Relaxed point defects in Al2Mo3O12 (Pbcn)

Each is one defect in a periodic cell, named by the atoms that it adds and removes. Nearby atoms may have rearranged, and its site needn't be the most stable one. Unless it was free, the lattice is the bulk crystal's, which may come from another functional.

Mg in place of one Al atom (Al7MgMo12O48, charge +1), loosely relaxed in r2SCAN:
68
Lattice="0 9.0476 0 0 0 9.1303 12.541 0 0" pbc="T T T"
O 9.493 1.545 0.133
Mg 1.617 1.967 0.22
O 9.171 6.549 0.157
Al 4.727 6.76 0.3
O 1.273 4.319 0.646
O 8.284 3.825 0.701
O 6.435 6.011 0.652
O 12.206 1.976 0.802
O 11.165 8.307 0.798
Mo 10.811 0.983 1.137
Mo 8.052 5.522 1.09
O 11.287 5.546 1.15
O 7.118 1.414 1.278
O 5.192 8.281 1.314
O 4.09 5.878 1.859
O 2.169 1.492 2.046
Mo 12.539 4.79 2.069
Mo 6.285 0.227 2.274
O 10.498 1.29 2.85
O 8.241 5.715 2.838
O 7.47 8.215 3.042
O 0.801 5.955 3.067
O 11.846 3.637 3.171
O 5.329 1.047 3.5
Mo 4.415 5.414 3.517
O 4.712 3.677 3.56
Mo 1.938 0.998 3.703
O 2.053 8.277 3.812
O 5.85 6.293 4.03
O 0.326 1.511 4.213
Al 11.163 2.228 4.349
Al 7.676 6.79 4.298
O 2.989 5.831 4.493
O 9.653 3.218 4.625
O 3.125 1.806 4.711
Al 1.447 6.812 4.75
O 9.462 7.313 4.659
Al 4.952 2.281 4.834
O 6.82 2.691 4.967
O 12.286 7.63 4.973
O 10.568 0.845 5.419
O 7.873 5.314 5.482
Mo 8.202 3.585 5.586
Mo 10.708 8.147 5.569
O 7.137 7.933 5.677
O 0.669 5.423 5.836
O 11.863 3.11 6.086
O 5.149 0.926 6.168
O 4.58 3.537 6.164
O 2.096 7.506 6.378
Mo 6.248 8.812 6.911
Mo 12.336 4.484 7.018
O 8.44 3.091 7.256
O 10.594 7.815 7.299
O 10.871 5.231 7.586
O 7.376 0.695 7.89
Mo 4.572 3.571 7.935
O 5.354 7.666 7.909
Mo 1.655 7.764 8.053
O 1.203 0.38 8.249
O 4.295 5.24 8.424
O 0.247 6.669 8.413
O 6.128 3.009 8.523
O 0.823 3.756 8.51
O 3.315 2.529 8.56
Al 10.915 6.84 8.823
Al 7.81 2.262 8.863
O 2.991 7.417 9.122

Mg in place of one Al atom (Al15MgMo24O96, charge -1), relaxed in r2SCAN:
136
Lattice="0 9.0476 9.1303 0 9.0476 -9.1303 -12.541 9.0476 0" pbc="T T T"
O -4.519 12.769 -8.294
Mo -1.871 9.928 -7.999
O -8.412 14.813 -7.354
O -2.205 10.247 -6.292
O -1.235 12.745 -6.083
Mo -8.08 14.493 -5.655
O -11.767 14.788 -5.646
Mo -10.701 18.999 -5.603
O -7.996 12.749 -5.435
O -10.774 17.25 -5.369
O -12.284 19.712 -5.268
O -6.529 15.211 -5.24
Al -1.484 11.297 -4.911
Al -4.765 15.838 -4.882
O -9.332 15.177 -4.631
O -3.074 7.424 -4.48
O -3.198 11.939 -4.498
O -9.48 19.723 -4.548
Al -7.757 11.315 -4.243
Al -11.049 15.822 -4.235
O -0.273 7.427 -3.864
O -5.981 11.927 -3.884
O -1.756 9.872 -3.707
O -4.504 14.386 -3.723
O -5.487 7.826 -3.49
Mo -1.828 8.135 -3.457
O -0.796 12.338 -3.489
Mo -4.429 12.643 -3.471
O -5.465 16.874 -3.48
O -11.339 14.404 -3.061
O -7.465 9.866 -3.047
O -7.456 18.918 -3.04
O -8.398 12.356 -2.839
O -10.382 16.85 -2.782
Mo -0.051 4.352 -2.319
Mo -6.266 8.832 -2.28
Mo -0.012 13.342 -2.286
Mo -6.25 17.889 -2.28
O -4.068 12.326 -1.774
O -2.178 16.868 -1.758
O -2.157 7.857 -1.748
O -1.268 5.4 -1.575
O -5.05 9.853 -1.516
O -1.22 14.382 -1.532
O -5.042 18.92 -1.527
O -7.057 7.832 -1.075
O -11.836 12.438 -1.111
Mo -8.013 12.701 -1.144
O -7.041 16.919 -1.054
Mo -10.717 17.167 -1.085
O -11.755 21.396 -1.075
Mo -8.078 21.694 -1.089
O -10.736 9.786 -0.943
O -7.955 14.452 -0.904
O -10.781 18.911 -0.844
O -6.458 11.976 -0.737
O -12.276 16.469 -0.682
O -6.525 20.979 -0.686
O -12.289 25.497 -0.703
Al -1.505 6.783 -0.331
Al -4.757 11.312 -0.33
Al -1.49 15.834 -0.327
Al -4.758 20.358 -0.32
O -9.472 7.387 -0.062
O -9.193 12.023 -0.094
O -9.472 16.464 -0.06
O -9.328 20.988 -0.072
O -3.237 6.189 0.061
O -3.052 10.68 0.073
O -3.204 15.177 0.055
O -3.079 19.723 0.077
Al -7.774 6.797 0.327
Mg -11.01 11.321 0.348
Al -7.752 15.839 0.309
Al -11.04 20.36 0.319
O -6.015 6.164 0.697
O -0.258 10.674 0.692
O -5.986 15.214 0.689
O -0.332 1.557 0.754
O -1.753 8.232 0.85
O -4.502 12.752 0.855
O -1.801 17.229 0.865
O -0.824 5.728 1.039
Mo -4.456 5.462 1.093
Mo -1.814 9.969 1.099
O -5.474 10.275 1.076
Mo -4.438 14.494 1.097
O -0.789 14.768 1.059
O -5.491 19.316 1.075
O -7.465 8.241 1.519
O -7.48 17.276 1.523
O -11.327 21.799 1.518
O -11.306 12.869 1.654
O -8.394 14.785 1.736
O -10.39 19.332 1.765
O -10.266 10.212 1.877
Mo -0.045 4.779 2.309
Mo -6.266 9.275 2.283
Mo -0.001 13.781 2.274
Mo -6.275 18.312 2.282
O -4.119 5.772 2.796
O -2.148 10.276 2.802
O -4.113 14.816 2.801
O -1.214 12.746 3.02
O -5.068 17.282 3.045
O -5.063 8.243 3.056
Mo -8.094 14.479 3.444
O -7.064 10.266 3.492
O -11.874 14.881 3.526
Mo -10.72 19.029 3.471
O -7.062 19.31 3.49
O -8.018 12.742 3.706
O -10.786 17.292 3.722
O -6.549 15.205 3.877
O -12.279 19.731 3.879
Al -1.504 11.32 4.241
Al -4.78 15.839 4.241
O -9.373 15.167 4.431
O -9.471 19.734 4.486
O -3.051 7.416 4.635
O -3.231 11.94 4.608
Al -7.776 11.305 4.889
Al -11.062 15.833 4.884
O -6.012 11.941 5.249
O -0.258 7.472 5.305
O -1.783 9.883 5.417
O -4.527 14.388 5.403
O -0.827 12.371 5.608
Mo -1.832 8.144 5.676
Mo -4.456 12.647 5.651
O -11.355 14.368 6.067
O -8.399 12.356 6.336
O -10.347 16.791 6.305
O -4.12 12.339 7.352
Mo -10.708 17.119 8.007
O -8.003 14.384 8.294
